Relaxed structures from a DFT study of one Al atom on free-standing monolayer 1H-NbS2 with two S vacancies, one in each face and as close as they can be

They can include metastable forms and reference structures, such as a clean host or a free molecule. Learned potentials proposed many of the starting structures, and made any amorphous part.

A slab (NbS2), relaxed in rev-vdW-DF2:
3
Lattice="3.3322 0 0 -1.6661 2.8857 0 0 0 17" pbc="T T F"
S 1.666 0.962 6.934
Nb 0 1.924 8.5
S 1.666 0.962 10.066

A slab (AlNb16S30), relaxed in rev-vdW-DF2:
47
Lattice="13.3287 0 0 -6.6643 11.543 0 0 0 17" pbc="T T F"
S 10.06 0.034 6.735
S 1.649 2.837 6.692
S 11.664 2.813 6.734
S 4.988 2.881 6.747
S 8.331 2.886 6.741
S -0.018 5.764 6.747
S 3.329 5.772 6.721
S 6.663 5.782 6.75
S 1.663 8.677 6.746
S 5.031 8.696 6.692
S 3.281 0.018 6.775
S 6.651 0.021 6.753
S 9.972 5.772 6.754
S -1.715 8.686 6.765
S 8.288 8.694 6.773
Nb 11.701 0.939 8.286
Nb 1.645 1.001 8.263
Nb 5.004 0.977 8.319
Nb 8.326 0.978 8.304
Nb -0.002 3.796 8.292
Nb 6.675 3.839 8.31
Nb 9.982 3.842 8.304
Nb 3.319 3.853 8.28
Nb -1.682 6.737 8.309
Nb 1.674 6.731 8.297
Nb 4.986 6.743 8.281
Nb 8.321 6.724 8.319
Nb -3.362 9.635 8.349
Nb -0.01 9.63 8.309
Nb 3.376 9.646 8.293
Nb 6.619 9.616 8.263
S 6.674 0.017 9.874
S 10.07 0.016 9.853
S 1.646 2.837 9.858
S 11.686 2.813 9.854
S 4.977 2.906 9.862
S 8.337 2.882 9.876
S -0.007 5.755 9.851
S 3.334 5.77 9.856
S 6.637 5.779 9.86
S 9.987 5.754 9.874
S -1.679 8.665 9.884
S 1.677 8.672 9.853
S 5.03 8.699 9.859
S 3.343 0.009 10.003
S 8.329 8.643 10.004
Al -5.492 10.865 10.308

A slab (AlNb16S30), relaxed in rev-vdW-DF2:
47
Lattice="13.3287 0 0 -6.6643 11.543 0 0 0 17" pbc="T T F"
S -4.849 8.598 6.661
S 4.848 8.608 6.666
S 6.664 5.733 6.898
S 3.324 5.752 6.947
S 10.005 5.753 6.949
S -1.639 8.662 6.943
S 3.219 0.047 6.951
S 6.663 0.045 6.979
S 10.103 0.046 6.954
S 1.64 2.802 7.011
S 11.683 2.809 7.017
S 4.978 2.874 6.993
S 8.343 2.877 6.991
S -0.006 5.735 6.998
S 1.632 8.66 6.951
Nb 6.672 9.327 7.938
Nb 5.041 6.755 8.445
Nb 8.29 6.755 8.448
Nb -3.329 9.657 8.448
Nb 3.332 9.653 8.449
Nb 4.958 0.946 8.54
Nb 8.364 0.945 8.538
Nb 3.331 3.87 8.542
Nb 6.664 3.891 8.532
Nb 9.981 3.869 8.544
Nb -1.696 6.738 8.529
Nb 1.691 6.723 8.527
Nb -0.007 9.646 8.52
Nb 1.567 0.96 8.573
Nb 11.762 0.964 8.569
Nb 0.008 3.825 8.594
S 5.101 8.799 9.929
S 8.218 8.805 9.927
S 6.664 0.036 10.088
S 1.671 2.838 10.124
S 11.658 2.842 10.118
S 4.993 2.877 10.088
S 8.328 2.878 10.091
S -0.007 5.802 10.102
S 3.388 5.819 10.075
S 6.663 5.813 10.057
S 9.942 5.82 10.079
S -1.699 8.701 10.062
S 1.69 8.698 10.055
S -3.427 11.511 10.093
S 3.424 11.509 10.091
Al 6.647 10.639 10.338

A slab (AlNb16S30), relaxed in rev-vdW-DF2:
47
Lattice="13.3287 0 0 -6.6643 11.543 0 0 0 17" pbc="T T F"
S 6.666 0.011 6.147
S 9.987 5.768 6.145
S 3.257 0.032 6.191
S 10.072 0.044 6.19
S 1.65 2.813 6.189
S 11.665 2.809 6.189
S 4.979 2.879 6.202
S 8.343 2.875 6.193
S -0.002 5.767 6.185
S 3.338 5.77 6.153
S 6.659 5.791 6.198
S -1.672 8.664 6.179
S 1.661 8.658 6.179
S 5.07 8.705 6.19
S 8.265 8.706 6.187
Nb 1.61 0.932 7.735
Nb 5.047 0.937 7.745
Nb 8.284 0.948 7.746
Nb 11.726 0.951 7.736
Nb -0.005 3.822 7.735
Nb 6.677 3.844 7.747
Nb 3.328 3.891 7.745
Nb 9.984 3.892 7.743
Nb -1.699 6.722 7.735
Nb 1.694 6.704 7.737
Nb 4.962 6.705 7.745
Nb 8.368 6.705 7.743
Nb -3.347 9.632 7.735
Nb 3.361 9.64 7.703
Nb -0.014 9.664 7.735
Nb 6.685 9.683 7.733
S 3.247 0.031 9.286
S 6.66 0.008 9.342
S 10.069 0.011 9.316
S 1.646 2.804 9.288
S 11.67 2.801 9.294
S 4.975 2.877 9.289
S 8.343 2.879 9.302
S -3.334 5.773 9.339
S -0.001 5.761 9.289
S 3.333 5.765 9.336
S 6.662 5.79 9.295
S -1.676 8.669 9.294
S 1.682 8.67 9.294
S 5.041 8.721 9.316
S 8.261 8.716 9.292
Al 3.313 9.613 10.855

A slab (AlNb16S30), relaxed in rev-vdW-DF2:
47
Lattice="13.3287 0 0 -6.6643 11.543 0 0 0 17" pbc="T T F"
S -1.631 3.014 6.643
S 3.239 11.448 6.643
S 1.67 2.759 6.924
S 8.318 2.893 6.873
S 3.379 5.744 6.925
S -3.332 5.776 6.91
S 0.03 5.787 6.914
S 1.668 8.623 6.914
S 5.11 8.717 6.924
S -0.004 11.54 6.91
S 3.263 0.015 6.982
S 4.992 2.869 6.958
S 6.675 5.785 6.958
S -1.685 8.668 6.963
S 8.282 8.709 6.982
Nb 11.461 1.078 7.936
Nb 8.39 0.969 8.416
Nb 0.043 3.819 8.416
Nb 10.02 3.792 8.416
Nb 3.378 9.596 8.416
Nb 1.616 0.87 8.536
Nb 5.046 0.945 8.507
Nb 3.32 3.84 8.503
Nb 6.712 3.82 8.497
Nb -1.667 6.703 8.49
Nb 1.714 6.705 8.483
Nb 4.998 6.747 8.503
Nb 8.368 6.7 8.507
Nb 0.026 9.635 8.49
Nb 6.719 9.708 8.536
Nb -3.348 9.628 8.555
S 10.192 0.009 9.905
S 11.752 2.712 9.905
S 6.747 0.018 10.045
S 1.614 2.821 10.05
S 8.383 2.855 10.018
S 0.033 5.721 10.019
S 10.022 5.69 10.045
S 1.726 8.653 10.019
S 5.029 8.734 10.05
S 3.307 0.024 10.08
S 4.999 2.884 10.051
S 3.37 5.749 10.07
S 6.666 5.771 10.051
S -1.629 8.635 10.06
S 8.297 8.667 10.08
Al 12.55 0.453 10.357

A slab (AlNb16S30), relaxed in rev-vdW-DF2:
47
Lattice="13.3287 0 0 -6.6643 11.543 0 0 0 17" pbc="T T F"
S 6.409 5.63 6.646
S -3.014 5.685 6.625
S -1.55 2.873 6.764
S 8.27 2.877 6.89
S 3.339 11.478 6.869
S 6.658 0.007 7.021
S 4.92 2.837 7.019
S 3.204 5.638 6.968
S 0.07 5.7 6.962
S 1.652 8.633 7.007
S -4.873 8.688 7.011
S 5.127 8.654 7.136
S -1.72 8.751 7.069
S 1.614 2.605 7.198
S 3.185 0.012 7.28
Nb 8.354 6.39 7.732
Nb 11.493 1.141 8.325
Nb 10.04 3.788 8.329
Nb -1.599 6.716 8.441
Nb 8.418 0.994 8.497
Nb 6.629 3.922 8.457
Nb 4.788 6.634 8.478
Nb 3.296 9.596 8.528
Nb 5.054 0.993 8.632
Nb 0.038 3.806 8.587
Nb 3.29 3.787 8.629
Nb 1.608 6.709 8.581
Nb 0.017 9.641 8.597
Nb -3.326 9.687 8.81
Nb 6.969 8.536 8.863
Nb 1.653 0.872 9.026
S 9.875 5.836 9.73
S 6.864 6.204 9.766
S 11.593 2.887 10.031
S 8.343 2.995 9.969
Al 5.718 10.78 9.985
S 6.787 0.046 10.128
S 10.047 0.009 10.12
S 5.08 2.984 10.13
S 3.304 5.732 10.146
S -0.064 5.758 10.122
S 1.671 8.651 10.125
S -1.66 8.61 10.168
S 1.631 2.875 10.316
S 4.845 8.633 10.324
S 3.611 0.158 10.375
S -5.338 10.114 10.363

A slab (AlNb16S30), relaxed in rev-vdW-DF2:
47
Lattice="13.3287 0 0 -6.6643 11.543 0 0 0 17" pbc="T T F"
S 6.35 5.636 6.123
S -3.106 5.773 6.318
S 4.921 8.692 6.308
S 8.334 2.846 6.444
S 10.031 0.038 6.526
S 4.841 2.772 6.501
S 11.641 2.873 6.526
S 3.181 5.748 6.45
S 1.57 2.806 6.599
S -0.027 5.823 6.576
S 1.602 8.72 6.576
S -0.063 11.538 6.591
S -1.829 8.769 6.802
S -3.542 11.462 6.838
S 8.223 8.769 7.317
Nb 8.2 6.295 7.371
Al 6.221 10.048 7.623
Nb 6.592 3.755 7.923
Nb 4.862 6.739 7.875
Nb 9.929 3.888 8.028
Nb 8.325 0.986 8.094
Nb 11.623 1.081 8.114
Nb -0.057 3.898 8.136
Nb 3.285 3.883 8.095
Nb 1.669 6.78 8.114
Nb 3.337 9.664 8.063
Nb 4.97 0.958 8.182
Nb -1.664 6.746 8.174
Nb 0.007 9.69 8.212
Nb 1.585 1.12 8.284
Nb -3.253 9.72 8.683
S 6.605 5.739 9.358
S 9.675 6.03 9.458
Nb 7.625 7.927 9.544
S 5.332 8.756 9.529
S 8.272 2.95 9.577
S 4.994 2.955 9.625
S 3.402 5.847 9.614
S 10.053 0.035 9.655
S 6.695 0.081 9.727
S 11.557 2.938 9.673
S -0.01 5.811 9.71
S 1.748 8.708 9.683
S 1.623 2.99 9.756
S 3.272 0.3 9.904
S -1.489 8.609 9.89
S -4.419 9.24 10.877

A slab (AlNb16S30), relaxed in rev-vdW-DF2:
47
Lattice="13.3287 0 0 -6.6643 11.543 0 0 0 17" pbc="T T F"
S 8.325 3.192 6.637
S -0.248 11.318 6.618
S -3.407 11.457 6.773
S 1.596 2.909 6.883
S 5.013 2.944 6.89
S -0.023 5.796 7.011
S 3.334 5.771 7.024
S 6.652 5.866 7.02
S -3.397 5.957 6.971
S -1.771 8.638 6.958
S 3.284 11.422 7.026
S 11.578 2.793 7.137
S 1.768 8.655 7.069
S 8.106 8.85 7.202
S 5.077 8.779 7.278
Nb 8.006 1.125 7.712
Nb 1.893 1.015 8.338
Nb 4.921 0.956 8.333
Nb -0.051 9.573 8.439
Nb 3.312 3.758 8.503
Nb 6.74 3.845 8.458
Nb -0.011 3.885 8.536
Nb 10.004 4.089 8.482
Nb 1.668 6.702 8.6
Nb 4.988 6.676 8.634
Nb -1.668 6.807 8.579
Nb 8.285 6.809 8.634
Nb -3.392 9.615 8.589
Nb 3.387 9.571 8.81
Nb 10.566 1.25 8.868
Nb 6.582 9.678 9.03
S 6.783 0.075 9.723
S 8.596 2.494 9.756
S 3.371 0.06 10.036
Al -0.195 1.192 10
S 5.082 2.824 9.974
S 1.639 2.837 10.126
S 3.305 5.644 10.133
S 6.701 5.653 10.133
S -3.356 5.825 10.148
S -0.018 5.775 10.126
S -1.649 8.723 10.125
S 1.613 8.68 10.166
S -1.62 3.032 10.332
S -4.994 8.7 10.318
S 4.988 8.336 10.382
S 4.746 11.111 10.368

A slab (Nb16S30), relaxed in rev-vdW-DF2:
46
Lattice="13.3287 0 0 -6.6643 11.543 0 0 0 17" pbc="T T F"
S 6.66 0.005 6.904
S 10.06 0.034 6.946
S 1.651 2.813 6.949
S 11.664 2.813 6.945
S 4.977 2.877 6.95
S 8.342 2.879 6.95
S -0.001 5.764 6.945
S 3.331 5.771 6.911
S 9.99 5.772 6.905
S -1.675 8.663 6.944
S 1.672 8.663 6.944
S 5.052 8.706 6.949
S 8.264 8.708 6.949
S 3.257 0.032 6.95
S 6.661 5.794 6.952
Nb 1.635 0.943 8.5
Nb 5.046 0.946 8.5
Nb 8.286 0.946 8.5
Nb 11.68 0.951 8.5
Nb -0.01 3.824 8.5
Nb 6.669 3.842 8.5
Nb 3.34 3.888 8.5
Nb 9.99 3.893 8.5
Nb -1.689 6.717 8.5
Nb 1.689 6.722 8.5
Nb 4.966 6.708 8.5
Nb 8.369 6.704 8.5
Nb -3.346 9.626 8.5
Nb 0.005 9.647 8.5
Nb 3.347 9.638 8.5
Nb 6.664 9.654 8.501
S 3.256 0.032 10.05
S 4.976 2.877 10.05
S 6.661 5.794 10.048
S 6.66 0.005 10.096
S 10.06 0.035 10.054
S 1.651 2.814 10.051
S 11.665 2.812 10.054
S 8.342 2.88 10.05
S -0.001 5.763 10.055
S 3.331 5.772 10.089
S 9.99 5.772 10.095
S -1.675 8.663 10.056
S 1.672 8.663 10.057
S 5.052 8.706 10.052
S 8.265 8.707 10.051
